Relaxed structures from a DFT study of these cases:
- solid Ti(dme)Cl4; molecular crystal, 4 formula units per primitive cell
- gaseous Ti(dme)Cl4; 4 formula units per primitive cell

They can include metastable forms, forms that only their symmetry keeps from distorting, and reference structures, such as a clean host or a free molecule. Many lattices were held, and may come from another functional.

The crystal (TiC4H10O2Cl4), relaxed in rev-vdW-DF2 with the lattice free:
{"group": "I-42d", "cell": {"a": 9.448, "c": 23.394}, "sites": [["C", "16e", 0.0062, 0.5791, 0.8696], ["C", "16e", 0.0646, 0.2169, 0.9244], ["Cl", "16e", 0.0679, 0.1677, 0.1911], ["Cl", "16e", 0.0936, 0.2237, 0.7354], ["H", "16e", 0.0424, 0.6727, 0.3195], ["H", "16e", 0.0521, 0.1244, 0.4169], ["H", "16e", 0.1095, 0.1796, 0.8837], ["H", "16e", 0.1144, 0.1174, 0.618], ["H", "16e", 0.1346, 0.1892, 0.96], ["O", "16e", 0.0571, 0.1294, 0.3274], ["Ti", "8c", 0, 0, 0.253]]}

A free molecule (4 C, 4 Cl, 10 H, 2 O and 1 Ti atoms), relaxed in rev-vdW-DF2:
21
pbc="F F F"
H -1.24 0.777 2.713
H -2.306 -0.653 2.393
H -2.679 0.943 1.643
H 2.375 0.54 -2.197
H 1.235 -0.751 -2.722
H 2.679 -1.17 -1.711
H -0.596 -1.96 1.506
H 0.596 -0.647 1.85
H 1.427 -2.104 0.015
H -0.091 -1.826 -0.925
Cl 0.898 2.093 1.285
Cl -2.046 2.895 -0.151
Cl -1.392 0.325 -2.19
Cl 0.88 2.808 -1.982
O -1.108 -0.07 0.799
O 1.157 -0.171 -0.709
C -1.882 0.271 1.973
C 1.91 -0.411 -1.921
C -0.103 -1.06 1.101
C 0.605 -1.395 -0.183
Ti -0.32 1.567 -0.586
